Relaxed surfaces of BiScO4 (P2/c)

Miller indices refer to the conventional cell with roughly a = 4.9 Å, b = 5.8 Å, c = 5.3 Å, beta = 91.2°. A slab's termination, or an adsorbate's site, needn't be the most stable one. Unless it was free, the lattice is the bulk crystal's, which may come from another functional.

A (001) slab (4 Bi, 16 O and 4 Sc atoms), relaxed in r2SCAN:
24
Lattice="4.9029 0 0 0 5.804 0 0 0 26.3915" pbc="T T F"
O 3.415 0.629 6.932
O 1.542 3.222 7.087
Bi 4.325 4.856 7.804
Sc 2.362 1.718 8.109
O 2.045 3.829 8.331
O 0.823 0.604 8.8
O 3.613 2.407 9.715
O 3.471 5.373 9.781
Bi 4.78 0.984 10.616
Sc 2.416 3.855 10.635
O 1.299 2.238 11.443
O 0.919 5.087 11.435
O 3.357 3.57 12.449
O 3.736 0.723 12.455
Sc 2.24 1.955 13.255
Bi 4.779 4.824 13.274
O 1.185 0.434 14.108
O 1.041 3.402 14.178
O 3.832 5.199 15.09
O 2.611 1.974 15.566
Sc 2.296 4.085 15.783
Bi 0.334 0.95 16.084
O 3.115 2.582 16.809
O 1.243 5.176 16.958

A (001) slab with H added as an adsorbate (4 Bi, 1 H, 16 O and 4 Sc atoms, net moment 1 μB), relaxed in r2SCAN with the first 6 atoms held:
25
Lattice="4.9029 0 0 0 5.804 0 0 0 26.3915" pbc="T T F"
O 3.415 0.629 6.932
O 1.542 3.222 7.087
Bi 4.325 4.856 7.804
Sc 2.362 1.718 8.109
O 2.045 3.829 8.331
O 0.823 0.604 8.8
O 3.542 2.314 9.771
O 3.557 5.255 9.835
Bi 4.787 0.938 10.641
Sc 2.39 3.81 10.662
O 1.188 2.29 11.492
O 1.085 5.204 11.474
O 3.855 0.696 12.54
O 3.165 3.527 12.535
Sc 2.263 1.777 13.221
Bi 4.844 4.614 13.292
O 1.475 0.195 14.427
O 1.018 3.025 14.41
O 3.377 2.315 15.114
O 4.022 5.195 15.294
Sc 2.342 4.163 15.563
Bi 0.314 1.116 15.978
O 2.637 2.247 16.393
O 1.406 5.046 17.131
H 1.632 5.084 18.061

A (001) slab with H added as an adsorbate (4 Bi, 1 H, 16 O and 4 Sc atoms, net moment 1 μB), relaxed in r2SCAN with the first 6 atoms held:
25
Lattice="4.9029 0 0 0 5.804 0 0 0 26.3915" pbc="T T F"
O 3.415 0.629 6.932
O 1.542 3.222 7.087
Bi 4.325 4.856 7.804
Sc 2.362 1.718 8.109
O 2.045 3.829 8.331
O 0.823 0.604 8.8
O 3.538 2.312 9.773
O 3.561 5.253 9.835
Bi 4.787 0.939 10.643
Sc 2.389 3.813 10.662
O 1.182 2.3 11.489
O 1.092 5.215 11.483
O 3.854 0.694 12.541
O 3.163 3.524 12.532
Sc 2.258 1.774 13.216
Bi 4.842 4.61 13.291
O 1.473 0.187 14.42
O 1.014 3.024 14.404
O 3.364 2.295 15.111
O 4.033 5.166 15.315
Sc 2.337 4.156 15.563
Bi 0.322 1.101 15.982
O 2.618 2.235 16.385
O 1.438 5.075 17.152
H 1.911 5.336 17.946

A (001) slab (4 Bi, 16 O and 4 Sc atoms), relaxed in r2SCAN with the first 6 atoms held:
24
Lattice="4.9029 0 0 0 5.804 0 0 0 26.3915" pbc="T T F"
O 3.415 0.629 6.932
O 1.542 3.222 7.087
Bi 4.325 4.856 7.804
Sc 2.362 1.718 8.109
O 2.045 3.829 8.331
O 0.823 0.604 8.8
O 3.598 2.397 9.722
O 3.488 5.356 9.792
Bi 4.78 0.985 10.614
Sc 2.401 3.855 10.646
O 1.276 2.258 11.412
O 0.948 5.135 11.507
O 3.343 3.59 12.446
O 3.751 0.733 12.469
Sc 2.228 1.925 13.258
Bi 4.748 4.843 13.307
O 0.994 3.37 14.137
O 1.223 0.392 14.282
O 3.212 2.298 15.092
O 3.84 5.207 15.143
Sc 2.207 4.137 15.641
Bi 0.292 0.9 16.236
O 2.371 2.172 16.296
O 1.263 5.082 17.016
